Relaxed structures: I41/amd ScPO4(110) on C2/c Ta2O5(100)

2 cells of ScPO4(110) on 2 of Ta2O5(100), with [1-1-1] along [001]; the film is strained by +3.2% and −4.0% in the plane and +0.6% along its normal. The learned potential PET-MAD placed the film on the substrate, for up to three pairs of terminations. DFT then relaxed up to 6 Å on each side of the interface, with the rest of the substrate held and the rest of the film rigid, and the same atoms of each slab alone.

The interface (124 O, 16 P, 16 Sc and 24 Ta atoms), relaxed in r2SCAN+rVV10:
180
Lattice="0 5.5109 0 -9.6756 0 0 0 0 50.4" pbc="T T F"
O -4.986 2.388 6.544
O -0.148 2.388 6.544
O -9.538 5.141 6.545
O -4.7 5.141 6.545
Ta -5.921 0.892 7.351
Ta -1.083 0.892 7.351
O -7.406 2.119 7.358
O -2.568 2.119 7.358
Ta -8.602 3.646 7.353
Ta -3.764 3.646 7.353
O -7.12 4.876 7.357
O -2.282 4.876 7.357
O -5.333 0.986 9.146
O -0.495 0.986 9.146
O -9.184 3.737 9.149
O -4.346 3.737 9.149
O -7.536 0.108 10.486
O -2.699 0.108 10.486
O -6.977 2.864 10.486
O -2.139 2.864 10.486
Ta -6.031 1.339 10.88
Ta -1.194 1.339 10.88
Ta -8.48 4.095 10.88
Ta -3.643 4.095 10.88
O -9.328 2.291 11.695
O -4.49 2.291 11.695
O -5.186 5.046 11.695
O -0.348 5.046 11.695
O -6.909 1.221 12.799
O -2.071 1.221 12.799
O -7.604 3.976 12.799
O -2.767 3.976 12.799
Ta -8.444 2.188 13.616
Ta -3.607 2.188 13.616
Ta -6.069 4.943 13.616
Ta -1.231 4.943 13.616
O -9.402 0.659 14.001
O -4.565 0.659 14.001
O -5.111 3.414 14.001
O -0.273 3.414 14.001
O -7.717 2.548 15.347
O -2.879 2.548 15.347
O -6.797 5.304 15.347
O -1.959 5.304 15.347
O -5.111 1.682 16.692
O -0.273 1.682 16.692
O -9.402 4.437 16.692
O -4.565 4.437 16.692
Ta -6.069 0.153 17.077
Ta -1.231 0.153 17.077
Ta -8.444 2.908 17.077
Ta -3.607 2.908 17.077
O -7.604 1.12 17.894
O -2.767 1.12 17.894
O -6.909 3.876 17.894
O -2.071 3.876 17.894
O -5.195 0.058 19.015
O -0.35 0.05 18.994
O -9.325 2.812 18.988
O -4.487 2.809 19.028
Ta -8.473 1.013 19.777
Ta -6.023 3.782 19.849
Ta -1.21 3.761 19.781
Ta -3.661 1.015 19.865
O -6.965 2.234 20.217
O -2.137 2.23 20.188
O -7.57 4.985 20.196
O -2.69 4.985 20.194
O -9.234 1.401 21.488
O -0.498 4.04 21.542
O -4.23 1.278 21.634
O -5.4 4.226 21.578
O -7.605 3.232 23.039
Ta -8.588 1.53 23.241
Ta -1.052 4.146 23.314
O -2.435 5.388 23.299
O -7.048 0.489 23.36
O -2.385 2.685 23.426
Ta -6.061 4.23 23.393
Ta -3.721 1.379 23.504
O -9.564 0.014 23.841
O -5.103 2.649 23.769
O -0.011 2.736 24.398
O -4.75 5.387 24.407
O -6.402 4.052 25.559
O -3.682 1.611 25.698
O -1.2 1.038 25.908
O -8.876 4.503 26.057
Sc -4.977 5.477 26.539
P -2.484 1.332 26.62
P -7.526 4.172 26.601
Sc -0.136 2.706 26.662
O -7.733 2.802 27.302
O -2.999 0.133 27.44
O -2.17 2.604 27.439
O -6.946 5.28 27.501
O -5.368 1.511 28.019
O -4.585 3.912 27.975
O -9.393 1.175 28.129
O -0.561 4.244 28.191
Sc -7.388 1.343 28.922
P -4.987 2.73 28.86
Sc -2.575 4.117 28.937
P -0.147 5.485 28.978
O -3.752 2.489 29.736
O -6.242 3.003 29.701
O -1.41 0.267 29.791
O -8.569 5.238 29.82
O -6.237 0.241 30.407
O -8.571 2.489 30.403
O -1.417 2.993 30.427
O -3.742 5.237 30.397
Sc -2.57 1.36 31.26
P -0.149 2.736 31.25
Sc -7.407 4.116 31.26
P -4.987 5.491 31.25
O -4.595 1.19 32.096
O -0.543 1.526 32.095
O -9.433 3.945 32.096
O -5.38 4.282 32.095
O -7.801 0.15 32.749
O -7.011 2.566 32.747
O -2.964 2.906 32.749
O -2.173 5.321 32.747
P -7.406 1.359 33.596
Sc -4.987 2.738 33.586
P -2.569 4.114 33.596
Sc -0.149 5.494 33.586
O -6.154 1.085 34.43
O -8.659 1.633 34.43
O -1.316 3.841 34.43
O -3.821 4.388 34.43
O -1.316 1.088 35.084
O -3.82 1.629 35.082
O -6.153 3.843 35.084
O -8.657 4.385 35.082
P -2.568 1.358 35.919
Sc -0.151 2.738 35.929
P -7.406 4.113 35.919
Sc -4.988 5.494 35.929
O -2.962 0.149 36.764
O -2.176 2.567 36.765
O -7.799 2.904 36.764
O -7.014 5.323 36.765
O -9.43 1.188 37.416
O -5.383 1.528 37.418
O -4.592 3.943 37.416
O -0.545 4.284 37.418
Sc -7.406 1.361 38.254
P -4.987 2.737 38.264
Sc -2.568 4.116 38.254
P -0.15 5.492 38.264
O -1.399 0.231 39.114
O -3.738 2.487 39.113
O -6.236 2.986 39.114
O -8.576 5.242 39.113
O -6.241 0.221 39.725
O -8.569 2.496 39.729
O -1.403 2.977 39.725
O -3.732 5.252 39.729
Sc -2.57 1.362 40.631
P -0.15 2.737 40.558
Sc -7.407 4.117 40.631
P -4.987 5.492 40.558
O -4.622 1.205 41.403
O -0.519 1.517 41.406
O -9.46 3.96 41.403
O -5.357 4.272 41.406
O -7.69 0.106 42.156
O -7.128 2.62 42.165
O -2.853 2.861 42.156
O -2.29 5.375 42.165
Sc -4.988 2.737 42.778
Sc -0.15 5.492 42.778
P -7.408 1.36 43.057
P -2.57 4.115 43.057
O -6.099 1.323 43.847
O -1.261 4.078 43.847
O -8.713 1.391 43.853
O -3.876 4.146 43.853

The strained slab of I41/amd ScPO4(110) alone (64 O, 16 P and 16 Sc atoms), relaxed in r2SCAN+rVV10:
96
Lattice="0 5.5109 0 -9.6756 0 0 0 0 32" pbc="T T F"
O -1.26 1.321 6.919
O -3.877 1.398 6.917
O -6.098 4.077 6.919
O -8.714 4.153 6.917
P -2.569 1.36 7.71
P -7.407 4.115 7.71
Sc -0.15 2.738 7.974
Sc -4.988 5.494 7.974
O -2.851 0.104 8.605
O -2.288 2.618 8.603
O -7.689 2.859 8.605
O -7.126 5.374 8.603
O -9.451 1.205 9.359
O -5.363 1.517 9.357
O -4.613 3.961 9.359
O -0.525 4.273 9.357
Sc -7.407 1.361 10.141
Sc -2.569 4.116 10.141
P -4.988 2.738 10.202
P -0.15 5.494 10.202
O -1.405 0.225 11.035
O -3.732 2.494 11.034
O -6.243 2.981 11.035
O -8.569 5.25 11.034
O -6.239 0.23 11.645
O -8.573 2.489 11.645
O -1.401 2.985 11.644
O -3.735 5.245 11.645
Sc -2.569 1.361 12.503
P -0.149 2.737 12.493
Sc -7.407 4.117 12.503
P -4.987 5.492 12.493
O -4.595 1.191 13.34
O -0.542 1.527 13.339
O -9.433 3.946 13.34
O -5.38 4.283 13.339
O -7.801 0.151 13.993
O -7.011 2.567 13.99
O -2.964 2.907 13.993
O -2.173 5.322 13.99
P -7.406 1.36 14.839
Sc -4.987 2.74 14.829
P -2.568 4.115 14.839
Sc -0.149 5.495 14.829
O -6.154 1.087 15.673
O -8.659 1.634 15.673
O -1.316 3.842 15.673
O -3.821 4.389 15.673
O -1.315 1.089 16.327
O -3.819 1.631 16.325
O -6.153 3.844 16.327
O -8.657 4.386 16.325
P -2.568 1.359 17.162
Sc -0.151 2.739 17.172
P -7.406 4.114 17.162
Sc -4.988 5.495 17.172
O -2.961 0.15 18.007
O -2.176 2.568 18.008
O -7.799 2.905 18.007
O -7.014 5.324 18.008
O -9.43 1.189 18.659
O -5.382 1.529 18.661
O -4.592 3.944 18.659
O -0.545 4.285 18.661
Sc -7.406 1.362 19.498
P -4.987 2.738 19.508
Sc -2.568 4.117 19.498
P -0.15 5.493 19.508
O -1.398 0.232 20.358
O -3.738 2.488 20.356
O -6.236 2.988 20.358
O -8.575 5.243 20.356
O -6.241 0.222 20.969
O -8.569 2.497 20.972
O -1.403 2.978 20.969
O -3.731 5.253 20.972
P -0.15 2.738 21.802
P -4.987 5.494 21.802
Sc -2.57 1.363 21.875
Sc -7.407 4.118 21.875
O -4.622 1.206 22.646
O -0.519 1.518 22.649
O -9.46 3.961 22.646
O -5.357 4.274 22.649
O -7.69 0.107 23.399
O -7.128 2.621 23.408
O -2.852 2.862 23.399
O -2.29 5.377 23.408
Sc -4.988 2.738 24.021
Sc -0.15 5.494 24.021
P -7.408 1.361 24.3
P -2.57 4.116 24.3
O -6.099 1.324 25.09
O -8.713 1.392 25.097
O -3.876 4.147 25.097
O -1.261 4.079 25.09
